Relaxed crystal structures

LiWN2 (P63/mmc), relaxed in r2SCAN:
{"group": "P6_3/mmc", "cell": {"a": 2.901, "c": 10.54}, "sites": [["Li", "2a", 0, 0, 0], ["W", "2d", "2/3", "1/3", 0.25], ["N", "4f", "1/3", "2/3", 0.134]]}

Hf3NbN4 (Pm-3m), relaxed in r2SCAN:
{"group": "Pm-3m", "cell": {"a": 4.499}, "sites": [["Nb", "1a", 0, 0, 0], ["Hf", "3c", 0, 0.5, 0.5], ["N", "1b", 0.5, 0.5, 0.5], ["N", "3d", 0.5, 0, 0]]}

Hf3NbN4 (Cmmm), relaxed in r2SCAN:
{"group": "Cmmm", "cell": {"a": 9.008, "b": 6.365, "c": 3.183}, "sites": [["Nb", "2a", 0, 0, 0], ["Hf", "2b", 0.5, 0, 0], ["Hf", "4f", 0.25, 0.25, 0.5], ["N", "4g", 0.2547, 0, 0], ["N", "4j", 0, 0.2581, 0.5]]}

NaCa3Nb4N8 (R-3m), relaxed in r2SCAN:
{"group": "R-3m", "cell": {"a": 6.305, "c": 16.718}, "sites": [["Na", "3a", 0, 0, 0], ["Ca", "9e", 0.5, 0, 0], ["Nb", "3b", 0, 0, 0.5], ["Nb", "9d", 0.5, 0, 0.5], ["N", "6c", 0, 0, 0.239], ["N", "18h", 0.4988, 0.5012, 0.2362]]}

ZrTiN2 (R-3m), relaxed in PBEsol:
{"group": "R-3m", "cell": {"a": 3.105, "c": 15.162}, "sites": [["Ti", "3a", 0, 0, 0], ["Zr", "3b", 0, 0, 0.5], ["N", "6c", 0, 0, 0.2558]]}

Ca4Ta3NbN8 (R-3m), relaxed in r2SCAN:
{"group": "R-3m", "cell": {"a": 6.333, "c": 16.638}, "sites": [["Ca", "3a", 0, 0, 0], ["Ca", "9e", 0.5, 0, 0], ["Nb", "3b", 0, 0, 0.5], ["Ta", "9d", 0.5, 0, 0.5], ["N", "6c", 0, 0, 0.2374], ["N", "18h", 0.5021, 0.4979, 0.2378]]}

Ca4Ta3NbN8 (P2/m), relaxed in r2SCAN:
{"group": "P2/m", "cell": {"a": 5.489, "b": 12.673, "c": 5.837, "beta": 108.11}, "sites": [["Ta", "1a", 0, 0, 0], ["Ta", "1b", 0, 0.5, 0], ["Ta", "2i", 0, 0.2493, 0], ["Nb", "2j", 0.5, 0.117, 0], ["Ta", "2j", 0.5, 0.371, 0], ["Ca", "2k", 0, 0.1258, 0.5], ["Ca", "2k", 0, 0.3763, 0.5], ["Ca", "1g", 0.5, 0, 0.5], ["Ca", "1h", 0.5, 0.5, 0.5], ["Ca", "2l", 0.5, 0.2489, 0.5], ["N", "2m", 0.7477, 0, 0.2233], ["N", "2n", 0.7359, 0.5, 0.2082], ["N", "4o", 0.7414, 0.2541, 0.2124], ["N", "4o", 0.233, 0.1253, 0.2128], ["N", "4o", 0.2381, 0.3744, 0.2114]]}

Ca4Ta3NbN8 (P63/mmc), relaxed in r2SCAN:
{"group": "P6_3/mmc", "cell": {"a": 6.233, "c": 11.408}, "sites": [["Ca", "2a", 0, 0, 0], ["Ca", "6g", 0.5, 0, 0], ["Nb", "2c", "1/3", "2/3", 0.25], ["Ta", "6h", 0.8336, 0.6672, 0.25], ["N", "4f", "2/3", "1/3", 0.1399], ["N", "12k", 0.1649, 0.3298, 0.1397]]}
